Relaxed structures from a DFT study of an O vacancy near the interface of amorphous SiO2 on amorphous InGaZnO4

They can include metastable forms and reference structures, such as a clean host or a free molecule. Learned potentials proposed many of the starting structures, and made any amorphous part.

A periodic cell (Ga20In20O149Si35Zn20), relaxed in HSE06:
244
Lattice="11 0 0 0 11 0 0 0 26.3236" pbc="T T T"
O 6.923 4.569 0.033
Si 9.333 10.047 0.026
O 4.795 10.375 0.02
O 9.817 0.524 0.235
O 7.648 9.975 0.194
O 6.779 1.913 0.411
Zn 8.934 2.119 0.539
O 1.613 7.523 0.473
O 4.695 3.775 0.566
Zn 0.494 5.849 0.584
Ga 6.312 0.184 0.721
O 2.213 2.58 0.663
O 2.172 10.521 0.774
In 5.435 5.819 0.937
O 9.595 6.047 1.077
O 10.038 9.055 1.127
O 6.68 7.478 1.161
In 8.663 7.63 1.883
Ga 0.967 8.749 1.895
Zn 3.024 3.913 1.963
O 9.094 3.208 2.123
In 1.945 1.063 2.154
O 1.085 4.764 2.184
O 6.079 10.806 2.481
O 4.338 5.431 2.677
Zn 4.638 9.415 2.72
Ga 10.711 3.64 2.834
O 2.748 8.498 2.818
O 0.017 7.528 3.088
O 0.775 10.29 3.084
O 6.016 2.858 3.187
O 0.462 2.029 3.267
O 3.535 10.968 3.332
Zn 7.879 2.505 3.404
O 3.144 2.558 3.414
Zn 3.679 7.025 3.749
O 8.199 8.58 3.655
Ga 5.564 4.524 3.805
O 7.026 5.626 3.921
Zn 0.824 5.928 3.889
Zn 7.438 10.323 3.852
In 5.06 1.22 4.01
Ga 2.254 9.892 4.139
O 8.575 0.874 4.214
O 5.161 8.242 4.264
O 10.366 4.545 4.469
In 10.658 0.649 4.621
Zn 6.861 7.416 4.843
In 9.982 8.188 4.777
O 2.435 6.169 4.935
Ga 2.573 2.228 5.148
O 6.194 10.915 5.266
O 1.75 0.585 5.369
In 8.426 4.957 5.366
O 4.768 4.596 5.462
O 7.3 3.193 5.6
O 2.623 9.04 5.691
O 10.564 9.876 5.705
O 8.611 6.972 5.813
O 4.265 1.898 5.885
Zn 5.083 9.337 5.97
O 0.205 7.036 6.106
O 1.872 3.586 6.216
In 7.94 1.28 6.34
O 10.12 1.886 6.283
Zn 10.886 3.678 6.309
Ga 3.153 4.994 6.286
Ga 1.91 7.549 6.512
Ga 5.656 3.543 6.744
O 6.244 7.964 6.957
In 1.995 10.507 7.231
O 9.463 4.804 7.274
O 3 6.395 7.449
O 8.181 10.537 7.437
Ga 10.024 6.644 7.503
O 4.255 10.168 7.545
Ga 4.506 0.99 7.629
O 6.131 1.853 7.599
Zn 10.045 9.856 7.583
O 6.59 4.925 7.695
O 3.99 3.902 7.901
Ga 7.538 8.871 7.878
O 2.746 1.277 8.145
O 9.23 8.15 8.244
O 1.609 8.643 8.182
Zn 10.373 1.679 8.316
O 0.322 0.003 8.436
O 8.492 2.239 8.43
Zn 5.711 6.647 8.398
Ga 2.406 3.026 8.476
Ga 7.971 4.035 8.596
O 0.575 3.274 8.733
O 0.365 6.183 8.791
Ga 6.809 1.488 9.389
In 2.298 6.98 9.401
O 4.36 7.649 9.508
O 6.847 9.128 9.582
O 5.027 0.721 9.665
Ga 10.79 4.691 9.655
In 4.746 9.633 9.686
Zn 4.838 4.098 9.825
O 6.63 3.304 9.928
O 8.955 4.89 9.922
Zn 0.936 9.649 9.98
O 3.132 3.011 10.263
O 6.294 6.132 10.438
O 3.494 5.562 10.567
O 2.868 10.126 10.748
O 7.67 0.718 10.818
O 10.31 10.34 10.837
In 8.349 9.683 10.883
In 3.176 1.119 11.031
O 1.397 7.993 11.103
Ga 7.936 5.827 11.216
O 0.54 4.96 11.325
Ga 4.78 6.732 11.325
O 9.78 2.492 11.44
Zn 2.379 4.281 11.53
O 8.986 7.256 11.67
Ga 10.599 0.881 11.844
In 7.748 2.646 11.803
O 1.297 1.567 12.006
O 4.74 8.465 12.095
In 0.135 6.889 12.349
O 5.734 2.47 12.356
Zn 10.582 3.817 12.622
O 7.601 4.618 12.567
In 2.696 8.896 12.747
O 7.56 9.464 12.785
O 3.624 1.127 13.099
O 4.571 5.689 13.077
O 9.938 0.019 13.401
O 2.196 6.836 13.398
O 2.463 4.15 13.463
Zn 8.508 7.892 13.525
Si 5.141 1.528 13.561
O 10.23 5.477 13.645
Ga 5.751 9.184 13.55
O 5.94 0.114 13.688
Zn 7.919 0.181 13.702
O 10.4 8.361 13.693
O 1.369 10.101 13.781
In 5.979 4.22 13.895
Si 3.127 5.6 13.904
In 1.917 2.044 14.021
O 8.239 2.07 13.985
Si 10.83 9.851 14.15
O 10.869 2.663 14.159
O 6.696 7.793 14.448
O 4.085 9.213 14.546
O 5.157 2.54 14.79
Si 9.467 2.515 14.969
Si 9.758 5.417 15.189
O 8.674 6.616 15.443
O 9.076 3.992 15.52
O 6.358 5.321 15.515
O 3.431 5.61 15.491
Si 7.03 6.732 15.649
O 10.316 9.99 15.696
O 2.115 1.977 15.995
O 0.053 5.61 16.116
Si 4.06 9.683 16.112
O 9.7 1.508 16.204
O 5.365 10.611 16.315
O 7.872 10.743 16.55
O 2.747 10.494 16.561
Si 9.48 10.975 16.662
Si 3.604 5.09 17.019
O 4.421 3.722 17.09
O 6.667 7.374 17.083
O 4.245 8.444 17.115
Si 2.471 0.983 17.18
Si 6.487 0.171 17.308
O 6.31 1.77 17.479
O 2.105 4.902 17.624
Si 0.59 5.457 17.616
Si 5.268 7.475 17.897
Si 4.958 2.521 17.995
O 4.45 6.093 17.973
O 3.778 1.419 18.055
O 0.579 6.956 18.233
O 9.944 10.72 18.174
O 1.272 0.913 18.262
O 10.598 4.505 18.478
O 6.391 10.509 18.781
Si 10.906 0.679 19.056
O 10.05 2.035 19.266
O 5.718 8.04 19.355
O 5.334 3.108 19.469
O 2.582 8.044 19.634
Si 10.313 3.542 19.743
Si 1.131 7.331 19.687
Si 5.81 9.559 19.942
O 0.121 8.35 20.424
O 4.289 9.887 20.402
O 3.068 3.918 20.465
O 1.294 5.966 20.522
O 0.206 10.995 20.479
O 0.605 3.467 20.699
Si 4.647 3.818 20.727
O 9.074 4.082 20.655
Si 3.26 8.764 20.923
O 5.133 5.339 21.024
Si 1.723 4.53 21.091
Si 0.527 9.656 21.301
O 6.67 9.743 21.287
O 2.087 9.539 21.715
O 3.914 7.608 21.864
O 4.937 2.992 22.087
Si 8.778 3.965 22.241
Si 4.721 6.265 22.299
O 7.55 2.955 22.498
O 1.881 4.736 22.681
O 10.713 9.65 22.67
O 8.627 8.015 22.776
Si 6.717 10.351 22.801
O 6.032 0.811 22.914
O 8.394 5.398 22.92
O 6.146 6.766 22.876
Si 6.118 2.406 23.014
O 10.139 3.522 22.988
O 8.299 10.6 23.093
Si 7.693 6.809 23.292
Si 9.311 9.38 23.365
Si 3.028 5.139 23.753
O 6.087 9.359 23.88
O 5.853 2.922 24.531
Si 10.618 3.543 24.536
O 2.498 6.424 24.633
O 0.823 2.493 24.746
O 3.084 3.788 24.708
O 7.671 6.901 24.919
O 9.601 9.284 24.945
O 3.039 0.999 25.073
O 2.895 9.146 25.061
O 10.913 5.036 25.151
O 9.22 3.228 25.333
Si 2.33 2.471 25.364
In 8.762 5.277 25.731
Si 2.819 7.629 25.668
In 6.231 8.456 25.662
Si 3.207 10.555 25.855
Si 6.005 3.232 26.11
O 4.361 7.311 26.182

A periodic cell (Ga40In40O299Si70Zn40, charge +2), relaxed in HSE06:
489
Lattice="11 11 0 -11 11 0 0 0 26.3236" pbc="T T T"
O -6.281 10.249 0.027
O 7.559 9.971 0.099
Si -1.733 10.124 0.052
Si 9.25 10.126 0.068
O -3.424 9.941 0.172
O -1.345 11.619 0.295
O 9.622 11.626 0.341
O -4.387 12.89 0.348
O 6.689 12.909 0.373
O 1.573 7.544 0.543
Zn -2.245 13.221 0.547
O -6.468 14.746 0.516
O 1.507 18.458 0.505
O 4.588 14.759 0.57
Zn 0.338 16.801 0.562
Zn -2.194 2.248 0.653
Ga -4.769 11.148 0.715
Ga 6.237 11.16 0.692
O 2.137 13.5 0.728
O 1.999 2.405 0.757
O -8.916 10.366 0.841
O 2.085 10.431 0.822
In -5.699 5.795 0.91
In 5.342 5.802 0.903
O -1.497 6.218 0.857
O -1.567 17.101 0.888
O 6.65 7.432 1.012
O -4.437 7.451 1.036
O -1.03 9.14 1.161
O -1.061 20.119 1.156
Zn 0.346 6.193 1.331
In -2.513 7.767 1.739
Ga 1.074 8.879 1.873
In -2.406 18.641 1.851
Ga 0.937 19.716 1.906
Zn 2.966 3.817 1.965
Zn 2.913 14.905 2.007
O -1.979 3.288 2.243
In 1.906 12.045 2.226
O -2.006 14.233 2.166
O 0.978 15.734 2.163
O 1.05 4.701 2.336
In -9.135 11.946 2.254
O -4.972 10.769 2.474
O 6.046 10.783 2.454
O 4.303 5.4 2.663
O 4.28 16.403 2.682
Zn -6.398 9.368 2.756
Zn 4.635 9.409 2.77
O -8.302 8.438 2.853
O 2.776 8.517 2.851
Ga -0.366 14.598 2.857
Ga -0.324 3.571 2.954
O 0.104 7.443 3.006
O -0.072 18.476 3.047
O 0.771 10.278 3.137
O 0.726 21.222 3.146
O -5.042 13.822 3.179
O 5.97 13.839 3.179
O 0.393 1.957 3.346
O 3.509 10.983 3.341
O 0.383 12.993 3.287
O -7.512 10.906 3.36
O -7.913 13.495 3.436
Zn -3.175 13.491 3.477
Zn 7.834 13.513 3.533
O 3.071 13.567 3.462
O -2.84 8.558 3.604
O 8.144 8.559 3.636
Zn 3.67 7 3.747
Ga -5.464 15.499 3.791
Ga 5.519 15.504 3.803
Zn 3.642 17.983 3.788
Zn -3.606 10.307 3.872
Zn 7.403 10.31 3.855
O -4.003 16.601 3.915
Zn 0.766 16.901 3.891
O -4.017 5.599 3.951
In -5.992 12.188 4.021
In 5.037 12.214 4.035
Zn 0.785 5.858 4.164
Ga -8.782 9.82 4.184
Ga 2.258 9.901 4.201
O -2.466 11.844 4.249
O -5.865 8.192 4.271
O 5.149 8.211 4.277
O 8.538 11.842 4.262
O -0.67 15.514 4.493
O -0.665 4.497 4.569
In -0.387 0.593 4.705
In -1.025 8.149 4.662
In -0.383 11.624 4.659
In -1.068 19.154 4.759
Zn -4.157 7.391 4.859
Zn 6.832 7.391 4.851
O 2.381 17.11 4.934
O 2.485 6.153 4.985
Ga -8.464 13.191 5.187
Ga 2.548 13.207 5.202
O -4.868 10.868 5.263
O 6.142 10.878 5.262
In -2.628 4.938 5.412
O -9.276 11.539 5.411
O 1.731 11.554 5.402
In -2.609 15.948 5.376
O -6.239 15.55 5.459
O 4.731 15.564 5.464
O 7.278 14.147 5.587
O -3.708 14.162 5.583
O -8.37 8.987 5.727
O 2.666 9.025 5.722
O -0.452 9.805 5.651
O -0.451 20.803 5.734
O -2.364 6.964 5.765
O -2.435 17.962 5.81
O -6.767 12.861 5.903
O 4.245 12.879 5.915
O 0.229 7.004 6.033
Zn -5.954 9.297 5.99
Zn 5.052 9.307 5.999
O 0.164 18.001 6.097
O 1.857 3.57 6.244
O -0.911 1.838 6.347
Ga 3.176 4.963 6.332
O -0.894 12.855 6.314
O 1.845 14.553 6.284
Zn -0.15 14.657 6.338
Ga 3.123 15.973 6.296
Zn -0.143 3.624 6.422
In 7.919 12.249 6.387
In -3.069 12.267 6.372
Ga 1.932 7.529 6.527
Ga 1.86 18.517 6.536
Ga -5.346 14.518 6.745
Ga 5.619 14.521 6.755
O -4.748 7.939 6.95
O 6.216 7.95 6.985
O -1.568 4.803 7.293
In -9.007 10.472 7.272
In 2.01 10.484 7.274
O -1.568 15.789 7.281
O -2.808 10.508 7.413
O 3.024 6.381 7.479
Ga -0.973 6.636 7.452
Zn -0.947 9.811 7.534
O 8.179 10.5 7.451
O 2.977 17.375 7.451
Ga -0.99 17.616 7.52
O -6.761 10.143 7.575
O 4.247 10.158 7.589
Ga -6.51 11.966 7.644
O -4.883 12.834 7.602
O 6.119 12.839 7.616
Zn -0.958 20.8 7.612
O -4.408 4.908 7.66
Ga 4.493 11.98 7.673
O -4.42 15.909 7.682
Ga 7.52 8.845 7.902
Ga -3.46 8.856 7.878
O -7.02 14.877 7.901
O 3.981 14.886 7.912
O -1.768 8.121 8.216
O 1.583 8.61 8.164
O -8.271 12.255 8.173
O 2.728 12.266 8.175
O 1.563 19.609 8.187
O -1.796 19.107 8.268
Zn -0.665 1.628 8.386
Zn -5.291 6.63 8.396
Zn 5.689 6.631 8.408
O 0.3 10.962 8.43
Zn -0.649 12.645 8.352
O -2.528 13.232 8.445
Ga 2.378 3.009 8.466
O -10.695 10.966 8.468
O 8.467 13.231 8.464
Ga 2.374 14.021 8.473
Ga -3.054 4.032 8.62
Ga -3.041 15.037 8.607
O 0.538 3.26 8.711
O 0.373 6.161 8.735
O 0.541 14.245 8.76
O 0.364 17.148 8.786
In 2.291 6.969 9.409
Ga -4.217 12.5 9.408
Ga 6.787 12.496 9.42
In 2.29 17.967 9.409
O -6.645 7.637 9.494
O 4.346 7.651 9.534
Ga -0.227 4.699 9.632
O -4.144 9.139 9.579
O 6.84 9.137 9.606
In -6.248 9.617 9.719
In 4.749 9.632 9.725
O -5.986 11.717 9.677
O 5.01 11.729 9.691
Ga -0.221 15.676 9.677
Zn -6.189 15.083 9.833
Zn 4.805 15.085 9.838
O -2.054 4.885 9.933
O -4.391 14.317 9.93
O 6.604 14.316 9.937
O -2.055 15.892 9.934
Zn 0.902 9.648 9.987
Zn 0.912 20.641 10.01
O -7.902 14.012 10.251
O 3.103 14.015 10.262
O -4.696 6.143 10.427
O -4.69 17.159 10.437
O 3.507 5.553 10.576
O 3.495 16.56 10.576
O -8.146 10.118 10.746
O 2.853 10.126 10.756
O -3.348 11.743 10.834
O 7.647 11.726 10.847
In -2.662 9.723 10.889
In 8.335 9.698 10.904
O 10.293 10.343 10.873
O -0.702 10.368 10.853
In -7.845 12.115 11.008
In 3.155 12.123 11.033
O 1.377 7.997 11.078
O 1.39 18.989 11.106
Ga -3.064 5.837 11.22
Ga -3.056 16.849 11.225
O 0.532 4.976 11.297
Ga -6.211 6.732 11.317
Ga 4.789 6.739 11.32
O 0.534 15.973 11.338
O -1.23 2.489 11.442
Zn 2.361 4.286 11.518
O -1.226 13.509 11.451
Zn 2.366 15.286 11.534
O -2.012 7.264 11.669
O -2.003 18.271 11.699
In -3.253 13.671 11.813
In 7.744 13.654 11.82
Ga -0.412 0.885 11.874
Ga -0.407 11.901 11.866
O 1.286 1.575 11.992
O 1.291 12.584 12.011
O -6.241 8.489 12.051
O 4.75 8.481 12.1
In 0.122 6.906 12.332
O -5.263 13.52 12.361
O 5.725 13.504 12.368
In 0.14 17.904 12.371
Zn -0.432 3.839 12.595
O -3.387 4.629 12.577
Zn -0.429 14.836 12.631
O -3.391 15.645 12.585
In -8.293 8.903 12.728
In 2.696 8.904 12.72
O -3.423 9.499 12.8
O 7.566 9.465 12.813
O 4.589 5.723 13.088
O 3.622 12.141 13.1
O -7.373 12.158 13.07
O 4.583 16.706 13.073
O 2.472 4.179 13.45
O 2.2 6.86 13.368
O -1.049 11.041 13.43
O 9.942 11.026 13.446
O 2.208 17.851 13.401
Zn -2.486 7.912 13.514
Ga -5.238 9.208 13.517
Si -5.862 12.559 13.547
O 2.476 15.164 13.465
Zn -2.468 18.916 13.549
O -0.734 5.492 13.647
Ga 5.765 9.188 13.552
Si 5.139 12.54 13.56
O -0.59 8.379 13.684
O -5.059 11.146 13.666
O 5.936 11.121 13.655
Zn -3.077 11.208 13.747
O -0.761 16.492 13.664
O -0.581 19.374 13.746
O -9.612 10.121 13.752
O 1.391 10.107 13.769
Zn 7.92 11.183 13.751
Si 3.129 5.63 13.881
In -5.015 15.245 13.904
In 5.979 15.227 13.899
Si 3.14 16.615 13.902
In 1.92 2.072 13.983
O -2.751 13.1 14.012
In 1.922 13.072 14.012
O 8.242 13.078 14.002
O -0.129 2.693 14.135
Si -0.147 9.861 14.148
O -0.12 13.69 14.165
Si -0.135 20.868 14.173
O -4.327 7.779 14.389
O 6.729 7.847 14.535
O -6.905 9.216 14.506
O 4.115 9.151 14.581
O 5.176 13.531 14.807
O -5.853 13.564 14.786
Si -1.52 2.551 14.958
Si -1.512 13.535 14.986
Si -1.246 5.447 15.176
Si -1.204 16.432 15.212
O -2.333 6.647 15.396
O -1.925 4.024 15.507
O -4.636 5.327 15.52
O 3.41 5.659 15.48
O -4.648 16.356 15.538
O 3.453 16.608 15.488
O -2.295 17.623 15.483
Si -3.979 6.749 15.607
O -1.882 15.01 15.563
O -0.626 9.993 15.708
Si -3.925 17.74 15.676
O -0.569 21.046 15.745
O -8.844 13.031 15.948
O 2.126 12.97 15.983
Si -6.932 9.69 16.069
Si 4.105 9.713 16.101
O 0.094 16.672 16.122
O -1.248 1.578 16.215
O 0.014 5.653 16.151
O 5.396 10.674 16.226
O -1.259 12.516 16.21
O -5.611 10.595 16.268
O 7.942 10.792 16.419
O -8.238 10.523 16.496
O 2.769 10.473 16.544
O -3.096 10.756 16.474
Si -1.488 10.979 16.645
Si 9.55 11.041 16.652
Si 3.565 5.113 16.991
O -4.325 7.428 17.028
Si 3.627 16.111 17.021
O -6.77 8.458 17.088
Si -8.505 12.011 17.112
O 4.42 14.724 17.113
O -6.598 14.766 17.075
O 6.743 7.34 17.168
O 4.393 8.582 17.238
Si -4.484 11.186 17.232
Si 6.557 11.19 17.182
Si 2.485 11.968 17.153
O -4.674 12.788 17.369
O 6.35 12.754 17.494
O 2.083 4.987 17.633
Si 0.557 5.518 17.642
O 2.128 15.976 17.642
Si 0.611 16.52 17.627
Si -5.716 7.507 17.853
Si 5.309 7.45 17.858
Si -6.019 13.527 17.91
O 4.418 6.143 17.951
O -7.198 12.43 17.993
O 3.81 12.379 18.01
Si 4.97 13.499 17.972
O 4.498 17.111 17.953
O -1.057 10.726 18.172
O 9.913 10.836 18.205
O 1.297 11.884 18.243
O -9.722 11.958 18.172
O 0.504 7.013 18.272
O 0.55 18.002 18.286
O -0.386 15.549 18.462
O -0.371 4.558 18.559
O 6.535 10.341 18.588
O -4.56 10.552 18.718
Si -0.084 11.702 19.022
Si -0.028 0.733 19.053
O -0.925 13.066 19.197
O -5.251 8.081 19.304
O -0.813 2.102 19.402
O -5.612 14.09 19.384
O 5.764 7.937 19.509
O 2.518 8.235 19.484
O 5.324 14.016 19.473
O 2.581 19.066 19.628
Si 1.107 7.451 19.68
Si -0.669 14.562 19.703
Si 1.122 18.374 19.734
Si -0.608 3.622 19.848
Si -5.152 9.606 19.874
Si 5.858 9.705 19.859
O 4.309 10.033 20.103
O 3.165 4.112 20.306
O -6.68 9.933 20.319
O 3.056 15.016 20.343
O -10.621 11.022 20.43
O 0.133 8.444 20.494
O 0.225 11.079 20.474
O 0.151 19.405 20.516
O 5.333 5.469 20.585
O 1.421 6.148 20.567
Si -6.261 14.939 20.568
O -1.926 15.064 20.614
O 1.263 17.015 20.584
O -1.898 4.128 20.719
Si 3.269 8.951 20.718
O 0.61 14.492 20.675
Si 4.608 14.8 20.668
O 0.67 3.68 20.839
Si -7.669 8.788 20.872
O 5.217 16.284 20.891
Si 5.458 6.994 20.971
Si 1.882 4.698 21.067
Si 1.729 15.558 21.061
O -4.293 9.791 21.221
O 6.657 9.885 21.211
Si 0.57 9.772 21.324
Si 0.637 20.726 21.333
O 4.157 7.794 21.491
O 2.172 9.656 21.649
O -6.931 7.627 21.743
O -8.809 9.53 21.744
O 6.695 7.146 21.947
O 4.739 13.944 22.042
O -5.984 14.231 21.983
Si -5.996 6.358 22.071
Si -2.188 14.969 22.203
Si -2.31 3.925 22.261
O -4.502 6.881 22.367
O 7.288 14.178 22.435
O -3.454 14.043 22.537
O 2.279 4.849 22.611
O 1.944 15.674 22.648
O -0.19 9.821 22.724
Si -4.29 10.412 22.728
O -0.171 20.905 22.7
O -2.105 8.027 22.807
Si 6.729 10.409 22.777
O -4.965 11.893 22.768
O -2.482 16.453 22.83
O -2.025 19.07 22.835
O 6.042 11.86 22.886
Si -4.916 13.49 22.945
O -1.158 3.061 23.003
Si 5.946 13.457 22.985
O -0.866 14.462 22.972
Si -3.126 17.925 23.023
O -2.41 5.373 23.078
O -2.705 10.608 23.062
O 8.311 10.619 23.052
Si -3.14 6.863 23.179
Si -1.606 9.479 23.382
Si 9.449 9.523 23.389
O 4.365 16.555 23.355
O 6.065 9.345 23.753
O -4.968 9.423 23.79
Si 2.898 16.037 23.877
Si 1.949 4.881 24.165
Si -0.445 3.253 24.431
O 0.351 4.691 24.449
O -5.315 13.908 24.462
O 5.69 13.893 24.519
Si -0.509 14.504 24.555
O -3.608 17.872 24.58
O 2.358 6.336 24.72
O 2.301 17.319 24.683
O 0.587 2.078 24.801
O 2.669 3.593 24.841
O -3.477 6.955 24.772
O 2.918 14.687 24.786
O 0.649 13.42 24.859
O -1.368 9.408 24.966
O -1.324 20.474 24.971
O -8.225 9.044 25.059
O 2.778 9.084 25.059
O 2.866 11.916 25.103
O -0.202 16.001 25.122
O -8.077 11.844 25.151
O -1.96 14.25 25.277
Si 2.167 13.38 25.433
Si 2.076 2.206 25.478
O -1.622 3.471 25.525
In -2.442 5.357 25.646
In 6.147 8.438 25.556
In -4.934 8.477 25.565
In -2.43 16.328 25.557
Si 2.727 7.575 25.695
Si 2.682 18.534 25.679
Si -7.894 10.402 25.911
Si 3.102 10.482 25.869
Si -5.162 14.21 26.043
O -6.758 7.245 26.137
O 4.283 7.282 26.134
Si 5.875 14.21 26.092
O -4.189 4.545 26.304
O 4.709 10.347 26.295
O -4.231 15.551 26.268
